Relaxed structures from a DFT study of one CO2 molecule on free-standing monolayer h-BN with a triangular nine-atom hole (six B and three N) whose 9 rim atoms each carry one H

They can include metastable forms, forms that only their symmetry keeps from distorting, and reference structures, such as a clean host or a free molecule. Many lattices were held, and may come from another functional. Learned potentials proposed many of the starting structures, and made any amorphous part.

A sheet (42 B, 1 C, 9 H, 45 N and 2 O atoms), relaxed in r2SCAN+rVV10:
99
Lattice="14.9898 8.6544 0 -14.9898 8.6544 0 0 0 14" pbc="T T F"
H -11.894 9.814 5.225
H 1.786 16.274 5.256
N -12.358 7.135 5.52
N -11.094 9.32 5.591
B -11.147 7.891 5.697
H 0.462 14.135 5.68
B 2.557 14.39 5.843
N 1.322 13.668 5.929
B -9.958 10.092 6.027
N -9.944 7.189 6.069
B -9.959 5.756 6.227
N -8.725 9.37 6.248
N 3.783 13.691 6.151
B -8.717 7.925 6.257
N -10.008 11.529 6.253
B 1.249 12.28 6.309
H -2.513 1.96 6.434
B 3.742 3.61 6.434
B 6.229 3.601 6.409
N 3.736 5.059 6.447
B -7.494 10.098 6.434
N 2.499 11.557 6.4
B 3.759 12.264 6.352
N -8.73 5.044 6.472
N 6.227 5.045 6.515
B 2.488 5.788 6.514
B 4.983 5.777 6.488
N -7.484 7.208 6.475
N 2.486 7.233 6.524
N 4.983 7.22 6.54
B 3.737 7.947 6.53
N 1.238 9.408 6.536
N 3.739 9.39 6.535
B 2.493 10.118 6.501
N -7.507 11.54 6.47
N 5 11.545 6.511
N -0.009 2.94 6.631
N -2.507 2.953 6.605
N 2.489 2.951 6.633
B -1.256 3.635 6.631
B 1.237 3.635 6.618
N 1.237 5.078 6.563
B -7.484 5.766 6.556
B -0.008 5.801 6.619
N -0.008 7.243 6.611
B -6.244 7.938 6.579
B 1.239 7.962 6.558
N -6.249 9.38 6.558
B -5.006 10.106 6.645
B -0.007 10.141 6.59
B 4.991 10.105 6.573
N -0.006 11.596 6.576
B -6.266 12.262 6.639
B 6.251 12.261 6.581
H -0.008 1.931 6.655
N -6.244 5.046 6.722
N 8.714 5.045 6.745
N -1.253 5.079 6.679
B -2.505 5.79 6.723
B 7.468 5.765 6.673
N -4.999 7.221 6.694
N -2.502 7.235 6.702
B -3.753 7.949 6.695
B 6.228 7.936 6.652
B -1.255 7.964 6.657
N -3.754 9.392 6.678
N -1.253 9.409 6.658
N 6.233 9.379 6.67
B -2.508 10.12 6.694
N -5.014 11.546 6.699
H 2.493 1.954 6.778
B -3.76 3.612 6.804
N -3.753 5.061 6.795
B -4.999 5.778 6.751
N 7.467 7.208 6.755
B 7.478 10.097 6.794
N 7.49 11.541 6.759
N -2.512 11.559 6.776
B -3.77 12.268 6.835
B -1.261 12.285 6.843
B 8.744 12.257 6.825
B 9.948 5.759 6.968
B 8.703 7.925 6.962
N 8.709 9.371 6.976
N 9.99 11.531 6.98
N -3.792 13.696 7.022
N 9.933 7.192 7.125
B 9.943 10.092 7.197
N -1.328 13.675 7.202
B -2.56 14.404 7.29
H -0.465 14.154 7.411
B 11.147 7.896 7.471
N 12.365 7.149 7.598
N 11.08 9.32 7.619
O 0.652 16.92 7.713
H 13.224 7.642 7.794
H 11.886 9.81 7.973
C -13.361 7.875 8.234
O -12.403 7.495 8.776

A sheet (42 B, 1 C, 9 H, 45 N and 2 O atoms), relaxed in r2SCAN+rVV10:
99
Lattice="14.9898 8.6544 0 -14.9898 8.6544 0 0 0 14" pbc="T T F"
O 12.422 7.456 5.232
C 13.363 7.867 5.781
H -11.893 9.813 6.058
H -13.229 7.643 6.224
O 14.324 8.288 6.307
N -12.37 7.149 6.42
N -11.086 9.321 6.41
B -11.153 7.896 6.553
H 0.46 14.152 6.6
B 2.554 14.404 6.726
B -9.95 10.093 6.834
N 1.323 13.673 6.81
N -9.939 7.192 6.898
N 3.786 13.696 6.995
B -9.954 5.759 7.052
B -8.709 7.925 7.064
N -8.715 9.371 7.054
N -9.996 11.531 7.055
H -2.5 1.956 7.208
B 3.753 3.612 7.23
B 6.239 3.602 7.21
N 3.747 5.061 7.238
B -7.485 10.097 7.237
N 2.506 11.558 7.239
B 1.255 12.284 7.17
B 3.765 12.267 7.181
H 0.001 1.93 7.346
N -8.72 5.044 7.273
N 6.238 5.046 7.313
N 1.247 5.079 7.344
B -7.474 5.765 7.346
B 2.499 5.789 7.305
B 4.993 5.778 7.282
N -7.473 7.208 7.268
N 2.497 7.235 7.324
N 4.993 7.221 7.336
B 3.747 7.949 7.332
N 3.749 9.392 7.345
B 2.502 10.12 7.325
N -7.496 11.541 7.274
N 5.009 11.546 7.319
N 0.002 2.939 7.375
N -2.496 2.952 7.358
N 2.5 2.953 7.427
B -1.244 3.635 7.384
B 1.249 3.635 7.39
N -1.243 5.078 7.446
B 0.002 5.801 7.398
N 0.002 7.243 7.406
B -6.235 7.936 7.371
B 6.239 7.937 7.446
B 1.249 7.963 7.363
N -6.239 9.379 7.359
N 1.247 9.409 7.36
B 0.002 10.141 7.427
B 5 10.106 7.376
N 0.001 11.596 7.438
B -6.257 12.26 7.45
B 6.261 12.261 7.378
N -6.232 5.045 7.498
B -4.988 5.777 7.525
B -2.494 5.788 7.496
B 7.479 5.766 7.473
N -4.989 7.22 7.479
N -2.492 7.233 7.491
B -3.743 7.947 7.489
B -1.245 7.962 7.459
N -3.745 9.39 7.488
N -1.244 9.408 7.482
N 6.244 9.38 7.463
B -4.997 10.104 7.454
B -2.499 10.118 7.52
N -5.005 11.544 7.516
N 7.502 11.54 7.544
H 2.505 1.96 7.598
B -6.234 3.601 7.601
B -3.748 3.61 7.565
N 8.724 5.044 7.556
N -3.742 5.059 7.56
N 7.478 7.208 7.55
B 7.489 10.097 7.581
N -2.504 11.556 7.621
N 10.003 11.528 7.749
B -3.764 12.263 7.671
B -1.254 12.28 7.707
B 9.955 5.756 7.793
B 8.713 7.925 7.76
N 8.721 9.371 7.763
N 9.94 7.19 7.944
N -3.787 13.691 7.869
B 9.955 10.093 7.976
N -1.325 13.668 8.085
B -2.561 14.391 8.171
B 11.146 7.893 8.309
H -0.465 14.136 8.331
N 11.094 9.322 8.408
N 12.356 7.137 8.488
H 13.202 7.622 8.749
H 11.896 9.818 8.768
